Relaxed structures: HfNBr on CdPSe3

In the stack, the two sheets are strained by up to about 3% to share a cell.

The stack (Br26Cd8Hf26N26P8Se24), relaxed in r2SCAN+rVV10:
118
Lattice="13.0194 0 0 -6.5097 11.2752 0 0 0 27.618" pbc="T T F"
Se -1.014 1.929 6.997
Se 5.496 1.929 6.998
Se 2.092 3.795 6.997
Se 8.602 3.795 6.998
Se -1.077 5.552 6.998
Se 5.432 5.552 6.998
Se -4.269 7.566 6.997
Se 2.241 7.566 6.998
Se -1.163 9.433 6.998
Se 5.346 9.432 6.998
Se -4.332 11.189 6.998
Se 2.177 11.189 6.997
P 0.001 3.759 7.639
P 6.51 3.759 7.641
P -3.255 9.395 7.64
P 3.254 9.396 7.64
Cd 3.255 1.88 8.716
Cd 9.764 1.879 8.716
Cd 0 7.517 8.717
Cd 6.51 7.517 8.717
Cd 0 0 8.83
Cd 6.51 0 8.832
Cd -3.255 5.638 8.832
Cd 3.255 5.637 8.832
P 0.002 3.76 9.899
P 6.51 3.759 9.903
P -3.255 9.395 9.902
P 3.253 9.396 9.902
Se 1.081 1.963 10.536
Se -2.088 3.724 10.548
Se 1.019 5.588 10.547
Se -5.351 9.354 10.542
Se 4.264 11.23 10.54
Se 7.588 1.968 10.554
Se 4.42 3.719 10.554
Se 7.523 5.59 10.554
Se -2.176 7.602 10.552
Se 4.331 7.604 10.554
Se 1.16 9.36 10.552
Se -2.243 11.224 10.554
Br 7.822 0.457 14.09
Br 4.316 1.33 14.092
Br 0.807 2.196 14.108
Br 10.32 3.057 14.098
Br 6.819 3.928 14.091
Br 3.312 4.798 14.09
Br -0.196 5.662 14.095
Br -3.697 6.53 14.089
Br 5.822 7.397 14.091
Br 2.315 8.262 14.092
Br -1.191 9.134 14.089
Br -4.693 10.004 14.1
Br 4.821 10.864 14.104
Hf 2.313 0.748 16.067
Hf 11.827 1.615 16.068
Hf 8.322 2.483 16.065
Hf 4.817 3.35 16.065
Hf 1.311 4.217 16.067
Hf -2.194 5.085 16.066
Hf 7.321 5.952 16.065
Hf 3.815 6.82 16.065
Hf 0.31 7.687 16.065
Hf -3.195 8.555 16.066
Hf 6.319 9.422 16.067
Hf 2.814 10.289 16.066
Hf -0.691 11.156 16.065
N 0.31 0.169 16.496
N 9.824 1.036 16.495
N 6.319 1.904 16.494
N 2.815 2.772 16.495
N -0.692 3.64 16.495
N 8.822 4.507 16.494
N 5.317 5.373 16.494
N 1.811 6.242 16.494
N -1.693 7.109 16.494
N 7.821 7.976 16.494
N 4.316 8.842 16.495
N 0.81 9.71 16.494
N -2.693 10.578 16.495
N 2.313 0.749 18.216
N 11.828 1.616 18.215
N 8.322 2.483 18.215
N 4.816 3.35 18.215
N 1.312 4.217 18.215
N -2.194 5.085 18.215
N 7.321 5.952 18.215
N 3.815 6.819 18.215
N 0.31 7.687 18.215
N -3.196 8.554 18.215
N 6.319 9.421 18.216
N 2.813 10.289 18.215
N -0.691 11.156 18.215
Hf 0.31 0.17 18.645
Hf 9.824 1.037 18.645
Hf 6.319 1.905 18.644
Hf 2.814 2.772 18.645
Hf -0.692 3.64 18.645
Hf 8.822 4.507 18.644
Hf 5.318 5.374 18.644
Hf 1.812 6.241 18.645
Hf -1.693 7.109 18.645
Hf 7.821 7.976 18.645
Hf 4.316 8.843 18.645
Hf 0.811 9.711 18.645
Hf -2.694 10.578 18.645
Br 7.821 0.46 20.616
Br 4.316 1.326 20.616
Br 0.81 2.193 20.616
Br 10.325 3.061 20.616
Br 6.82 3.929 20.616
Br 3.314 4.796 20.616
Br -0.191 5.662 20.616
Br -3.695 6.53 20.616
Br 5.818 7.397 20.616
Br 2.313 8.265 20.616
Br -1.193 9.132 20.616
Br -4.697 10 20.616
Br 4.816 10.867 20.616
